Relaxed structures from a DFT study of interstitial F in amorphous In-Ga-Zn oxide (In:Ga:Zn = 4:2:3)

They can include metastable forms and reference structures, such as a clean host or a free molecule. Learned potentials proposed many of the starting structures, and made any amorphous part.

A periodic cell (FGa16In32O96Zn24, charge -1), relaxed in r2SCAN:
169
Lattice="13.0016 0 0 0 13.0016 0 0 0 13.0016" pbc="T T T"
O 8.531 1.012 0.078
In 5.185 1.865 0.208
Zn 10.004 4.514 0.314
O 9.562 6.401 0.334
In 7.56 10.642 0.318
O 7.785 8.595 0.397
O 1.426 12.568 0.633
O 12.329 1.73 0.803
O 3.272 2.413 0.798
O 4.475 7.892 0.893
Ga 2.215 3.869 1.048
O 11.146 11.937 0.952
O 5.781 5.066 1.063
Ga 4.257 9.693 1.241
O 2.891 5.524 1.306
O 12.507 7.103 1.37
Zn 1.432 6.854 1.505
O 10.642 9.385 1.532
O 5.723 10.731 1.541
Zn 12.677 12.931 1.468
Ga 4.504 6.253 1.733
O 6.02 0.992 1.827
O 10.983 4.155 1.981
In 8.842 7.747 1.971
In 8.064 0.967 2.092
Ga 12.481 3.046 2.061
O 8.185 11.724 2.061
O 2.898 10.318 2.281
Zn 5.083 12.417 2.341
Zn 2.052 12.037 2.377
O 1.102 3.752 2.498
Ga 11.927 8.412 2.477
Zn 9.987 11.093 2.49
O 8.226 3.068 2.559
In 6.759 4.488 2.93
O 7.582 6.456 3.004
O 3.396 0.127 3.139
Zn 11.101 5.624 3.342
O 2.138 7.44 3.259
O 9.693 0.804 3.362
O 10.568 7.481 3.382
O 8.609 9.326 3.436
O 0.32 12.357 3.381
O 4.86 6.205 3.522
O 0.031 9.467 3.487
Zn 2.016 9.279 3.604
Zn 3.853 1.927 3.773
O 12.219 2.435 3.829
In 10.003 2.877 3.771
O 5.291 3.179 3.885
In 7.168 10.735 3.857
O 5.613 12.039 4.18
O 12.76 5.63 4.333
O 10.68 11.131 4.335
Ga 12.495 10.982 4.386
Zn 0.502 0.946 4.565
O 9.895 4.773 4.621
In 0.809 3.893 4.671
In 6.48 7.143 4.662
O 2.077 2.259 4.755
In 3.213 6.652 4.796
O 6.101 9.203 4.802
In 9.74 8.634 5.035
In 3.656 12.158 5.089
O 6.947 4.786 5.15
O 2.904 10.144 5.231
In 9.933 12.94 5.287
O 7.974 12.022 5.463
O 4.482 1.096 5.59
Ga 5.962 3.231 5.609
Zn 6.322 0.133 5.739
O 10.008 2.094 5.784
O 2.223 5.14 5.779
Ga 8.635 5.227 5.846
O 8.393 7.121 5.88
O 12.112 0.366 6.001
In 12.886 6.755 5.972
O 1.836 12.95 6.037
O 4.778 7.25 6.071
O 11.472 8.199 6.128
O 12.965 10.662 6.191
O 1.56 7.878 6.44
O 6.938 1.878 6.51
In 4.864 9.48 6.457
O 12.903 3.281 6.623
In 2.828 1.72 6.699
Ga 1.82 9.728 6.707
Ga 11.606 2.04 6.759
O 9.294 9.707 6.799
O 4.97 11.621 6.844
O 4.934 3.544 7.107
Ga 0.477 12.292 7.131
Zn 3.4 4.652 7.193
Zn 8.433 11.38 7.317
O 8.772 4.302 7.395
O 9.472 0.052 7.488
In 8.749 2.192 7.549
In 11.478 9.555 7.721
O 12.948 5.985 7.942
In 8.249 8.118 7.892
O 3.274 9.107 7.912
Zn 5.348 7.043 7.995
O 6.23 8.914 7.981
O 1.623 11.013 8.038
O 2.329 3.152 8.142
O 7.093 6.42 8.287
O 3.733 0.909 8.499
O 10.734 2.23 8.474
In 0.532 4.065 8.492
O 3.778 6.087 8.514
Ga 4.788 12.392 8.509
O 12.912 0.256 8.574
In 1.886 7.323 8.587
In 5.646 2.327 8.695
O 10.159 8.21 8.817
O 6.258 0.348 9.098
O 12.947 8.448 9.06
O 8.018 10.9 9.143
In 10.834 0.116 9.168
O 11.023 10.983 9.184
In 8.079 5.031 9.332
O 7.612 2.915 9.442
In 11.512 6.745 9.362
Ga 2.682 10.274 9.441
O 10.065 5.349 9.736
O 4.462 11.006 9.715
Zn 2.841 2.067 9.845
In 6.372 9.75 9.923
Zn 10.723 3.588 9.973
O 1.816 5.421 9.951
O 4.336 3.329 10.077
Ga 3.634 5.029 10.083
O 12.605 3.588 10.225
Zn 7.569 12.464 10.224
O 2.329 8.581 10.304
In 9.65 9.795 10.325
Zn 0.662 12.751 10.282
O 8.001 8.489 10.422
O 9.126 0.558 10.498
F 5.167 8.233 10.706
O 1.794 11.324 10.72
O 1.59 1.383 11.075
O 11.865 0.462 11.156
In 0.315 8.586 11.247
O 7.433 5.566 11.343
O 12.363 6.583 11.256
In 8.242 2.328 11.449
O 6.574 11.229 11.547
O 4.396 5.751 11.592
Zn 0.92 5.534 11.705
O 11.043 8.827 11.676
Zn 4.609 11.565 11.7
In 12.836 2.321 11.833
O 10.065 3.269 11.861
Zn 8.095 7.295 11.967
In 3.546 7.812 11.955
O 4.272 0.344 12.176
O 6.41 3.092 12.157
Ga 5.975 4.923 12.222
O 9.518 10.984 12.152
In 10.193 0.022 12.373
O 1.634 7.283 12.544
O 3.593 10.064 12.528
Zn 1.768 10.921 12.62
Zn 2.496 0.884 12.746
O 0.908 3.943 12.74
Zn 11.273 7.112 12.787
O 0.087 10.003 12.771
Ga 11.225 10.222 12.971

A periodic cell (FGa16In32O96Zn24, charge -1), relaxed in HSE06:
169
Lattice="13.0016 0 0 0 13.0016 0 0 0 13.0016" pbc="T T T"
O 8.559 1.024 0.075
In 5.182 1.864 0.218
Zn 9.979 4.516 0.339
In 7.547 10.636 0.324
O 9.563 6.412 0.354
O 7.792 8.602 0.419
O 1.442 12.566 0.635
O 12.363 1.751 0.799
O 3.276 2.425 0.784
O 4.459 7.895 0.885
O 11.154 11.951 0.923
Ga 2.212 3.872 1.05
O 5.794 5.072 1.058
Ga 4.241 9.698 1.231
O 2.895 5.522 1.312
O 12.523 7.14 1.374
Zn 12.688 12.938 1.448
Zn 1.444 6.866 1.509
O 10.651 9.407 1.54
O 5.7 10.741 1.499
Ga 4.512 6.253 1.711
O 6.04 0.991 1.813
O 10.985 4.158 1.992
In 8.836 7.748 1.983
In 8.071 0.983 2.073
Ga 12.482 3.054 2.068
O 8.177 11.713 2.062
O 2.887 10.305 2.278
Zn 2.064 12.039 2.381
Zn 5.115 12.415 2.355
O 1.103 3.757 2.505
Ga 11.921 8.427 2.487
Zn 9.999 11.128 2.471
O 8.222 3.083 2.555
In 6.754 4.491 2.936
O 7.583 6.456 3.011
O 3.416 0.109 3.158
O 2.149 7.437 3.282
O 9.664 0.827 3.366
Zn 11.105 5.62 3.374
O 10.568 7.48 3.378
O 0.327 12.362 3.375
O 4.88 6.21 3.497
O 8.609 9.304 3.467
O 0.024 9.474 3.5
Zn 2.013 9.277 3.614
Zn 3.845 1.919 3.802
O 12.212 2.447 3.828
In 9.994 2.883 3.771
O 5.292 3.175 3.891
In 7.204 10.736 3.898
O 5.633 12.022 4.191
O 10.69 11.185 4.312
O 12.756 5.621 4.383
Ga 12.495 10.997 4.387
Zn 0.49 0.946 4.566
O 9.879 4.765 4.627
In 6.484 7.162 4.646
In 0.808 3.89 4.683
O 2.061 2.251 4.773
In 3.246 6.611 4.766
O 6.113 9.21 4.819
In 9.731 8.589 5.048
O 6.938 4.781 5.142
In 3.671 12.149 5.097
O 2.906 10.145 5.242
In 9.934 12.957 5.278
O 7.994 12.023 5.469
O 4.473 1.085 5.603
Ga 5.97 3.225 5.61
Zn 6.332 0.131 5.736
O 10.011 2.093 5.78
O 2.261 5.122 5.753
Ga 8.616 5.216 5.846
O 8.38 7.106 5.887
O 12.117 0.377 5.999
In 12.882 6.761 6.001
O 4.784 7.25 6.045
O 11.464 8.193 6.138
O 1.848 12.932 6.054
O 12.951 10.667 6.189
O 6.957 1.873 6.482
O 1.533 7.881 6.494
In 4.873 9.477 6.467
O 12.892 3.284 6.631
In 2.818 1.696 6.704
Ga 1.83 9.723 6.716
Ga 11.601 2.039 6.761
O 9.29 9.679 6.794
O 4.969 11.614 6.848
O 4.952 3.532 7.114
Ga 0.472 12.278 7.126
Zn 3.405 4.632 7.199
Zn 8.47 11.37 7.319
O 8.734 4.287 7.389
O 9.482 0.058 7.479
In 8.749 2.191 7.536
In 11.467 9.539 7.732
In 8.247 8.112 7.896
O 3.287 9.116 7.908
O 12.933 5.975 7.953
Zn 5.361 7.021 7.965
O 6.236 8.904 7.983
O 1.601 10.988 8.045
O 2.312 3.143 8.124
O 7.108 6.424 8.312
O 3.731 0.907 8.497
O 10.724 2.223 8.467
In 0.525 4.065 8.488
O 3.778 6.086 8.504
Ga 4.788 12.397 8.504
O 12.891 0.227 8.568
In 1.886 7.328 8.597
In 5.644 2.334 8.705
O 10.148 8.203 8.823
O 6.248 0.363 9.092
O 12.928 8.434 9.075
O 8.012 10.893 9.138
In 10.825 0.114 9.161
O 10.991 10.976 9.167
In 8.084 5.023 9.334
O 7.603 2.917 9.446
In 11.504 6.743 9.369
Ga 2.685 10.281 9.44
O 10.072 5.333 9.683
O 4.47 11.009 9.706
Zn 2.84 2.074 9.831
O 1.822 5.432 9.938
In 6.378 9.747 9.917
Zn 10.728 3.58 9.985
O 4.328 3.342 10.057
Ga 3.639 5.044 10.078
O 12.613 3.568 10.218
Zn 7.561 12.458 10.209
O 2.318 8.587 10.296
In 9.644 9.791 10.329
Zn 0.658 12.76 10.275
O 7.999 8.502 10.437
O 9.117 0.558 10.496
F 5.16 8.257 10.724
O 1.824 11.356 10.709
O 1.597 1.386 11.073
O 11.852 0.483 11.151
In 0.303 8.569 11.241
O 7.429 5.568 11.339
O 12.35 6.583 11.259
In 8.232 2.325 11.448
O 6.581 11.215 11.544
O 4.404 5.758 11.584
Zn 0.92 5.539 11.693
O 11.026 8.824 11.681
Zn 4.617 11.557 11.699
In 12.863 2.322 11.832
O 10.014 3.304 11.854
Zn 8.088 7.301 11.977
In 3.536 7.825 11.952
O 9.519 10.983 12.148
O 4.292 0.336 12.198
O 6.399 3.082 12.158
Ga 5.978 4.918 12.217
In 10.186 0.011 12.349
O 1.637 7.285 12.532
O 3.578 10.059 12.521
Zn 1.757 10.928 12.599
Zn 2.511 0.879 12.738
O 0.92 3.949 12.733
O 0.073 10.013 12.716
Zn 11.272 7.126 12.805
Ga 11.219 10.221 12.963

A periodic cell (Ga16In32O96Zn24), relaxed in r2SCAN:
168
Lattice="13.0016 0 0 0 13.0016 0 0 0 13.0016" pbc="T T T"
O 8.508 1.032 0.052
In 5.178 1.906 0.187
Zn 9.992 4.534 0.305
O 9.542 6.424 0.328
In 7.55 10.672 0.307
O 7.766 8.625 0.402
O 1.427 12.567 0.606
O 12.344 1.745 0.793
O 3.259 2.44 0.772
O 4.494 7.906 0.845
O 11.134 11.958 0.929
Ga 2.203 3.896 1.014
O 5.751 5.082 1.017
O 2.889 5.566 1.17
Ga 4.259 9.712 1.196
O 12.46 7.098 1.378
Zn 12.676 12.942 1.444
Zn 1.379 6.839 1.492
O 10.627 9.411 1.528
O 5.697 10.775 1.497
Ga 4.484 6.27 1.709
O 6.009 1.033 1.807
Ga 12.491 3.076 2.034
O 10.983 4.175 1.961
In 8.835 7.776 1.969
In 8.054 0.998 2.071
O 8.168 11.752 2.053
O 2.845 10.312 2.173
Zn 5.081 12.455 2.325
Zn 2.048 12.056 2.362
O 8.222 3.102 2.524
O 1.101 3.822 2.475
Ga 11.91 8.437 2.468
Zn 9.977 11.133 2.475
In 6.74 4.504 2.905
O 7.557 6.475 2.965
O 3.388 0.141 3.128
O 2.167 7.456 3.19
O 9.692 0.834 3.332
Zn 11.106 5.655 3.307
O 10.557 7.512 3.387
O 8.588 9.346 3.432
O 0.312 12.367 3.359
O 4.84 6.212 3.489
O 0.023 9.47 3.489
Zn 2.01 9.294 3.553
In 10.003 2.908 3.738
Zn 3.843 1.945 3.774
O 12.227 2.464 3.803
O 5.283 3.196 3.879
In 7.169 10.769 3.863
O 5.606 12.067 4.165
O 12.761 5.666 4.309
O 10.669 11.148 4.322
Ga 12.487 10.999 4.368
Zn 0.491 0.964 4.538
In 0.796 3.916 4.65
O 9.895 4.805 4.59
In 6.469 7.174 4.615
O 2.064 2.278 4.74
In 3.187 6.666 4.762
O 6.107 9.234 4.816
In 9.73 8.666 5.026
O 6.937 4.82 5.122
In 3.649 12.176 5.078
O 2.887 10.159 5.189
In 9.934 12.976 5.259
O 7.971 12.064 5.446
O 4.464 1.114 5.593
Ga 5.964 3.266 5.6
Zn 6.318 0.179 5.705
O 2.212 5.155 5.75
O 10.005 2.125 5.756
Ga 8.63 5.253 5.81
O 8.372 7.147 5.857
O 12.106 0.394 5.983
In 12.852 6.779 5.955
O 4.764 7.274 6.019
O 1.821 12.96 6.013
O 11.425 8.202 6.174
O 12.945 10.677 6.178
O 1.534 7.901 6.396
In 4.831 9.491 6.44
O 6.935 1.905 6.486
O 12.892 3.315 6.605
In 2.794 1.724 6.69
Ga 11.598 2.07 6.736
Ga 1.788 9.753 6.665
O 9.26 9.73 6.793
O 4.945 11.625 6.838
O 4.956 3.592 7.112
Zn 3.38 4.639 7.149
Ga 0.461 12.311 7.112
Zn 8.436 11.426 7.291
O 8.753 4.327 7.361
O 9.475 0.085 7.468
In 8.746 2.219 7.523
In 11.44 9.588 7.732
In 8.216 8.14 7.848
O 12.951 6.022 7.934
Zn 5.346 6.977 7.886
O 3.238 9.116 7.879
O 6.163 8.904 8.012
O 1.623 11.037 8.008
O 2.317 3.171 8.129
O 7.086 6.446 8.286
O 3.75 6.103 8.447
O 3.715 0.937 8.5
O 10.735 2.26 8.454
In 0.518 4.089 8.472
In 1.871 7.333 8.544
Ga 4.764 12.419 8.486
O 12.908 0.263 8.566
In 5.63 2.357 8.696
O 10.094 8.245 8.852
O 6.234 0.368 9.088
O 12.95 8.484 9.064
O 8.012 10.939 9.119
In 10.831 0.144 9.152
O 10.989 11.004 9.193
In 8.082 5.042 9.301
In 11.486 6.777 9.331
O 7.601 2.934 9.421
Ga 2.664 10.272 9.407
O 10.065 5.361 9.689
O 4.453 11.003 9.7
Zn 2.827 2.11 9.844
O 1.818 5.462 9.948
In 6.365 9.854 9.864
Zn 10.727 3.608 9.961
Ga 3.634 5.089 10.037
O 4.317 3.388 10.087
O 12.613 3.63 10.223
Zn 7.569 12.519 10.201
O 2.412 8.548 10.282
In 9.597 9.816 10.334
Zn 0.66 12.748 10.271
O 9.124 0.594 10.479
O 7.864 8.538 10.469
O 1.755 11.277 10.7
O 11.856 0.476 11.143
O 1.581 1.384 11.057
O 12.317 6.611 11.228
In 0.283 8.61 11.224
O 7.466 5.591 11.321
In 8.235 2.363 11.434
O 4.514 5.964 11.427
O 6.556 11.257 11.522
Zn 0.841 5.52 11.657
O 10.998 8.851 11.672
Zn 4.6 11.605 11.69
In 12.826 2.326 11.813
O 10.06 3.296 11.845
Zn 8.1 7.311 11.995
In 3.45 7.79 11.994
O 6.39 3.133 12.115
O 9.483 11.012 12.145
O 4.261 0.374 12.159
Ga 5.996 4.973 12.187
In 10.178 0.048 12.355
O 3.63 10.025 12.447
O 1.542 7.303 12.529
Zn 1.762 10.914 12.611
Zn 2.483 0.906 12.738
O 0.878 3.955 12.725
Zn 11.253 7.133 12.777
O 0.069 10.008 12.759
Ga 11.207 10.244 12.962
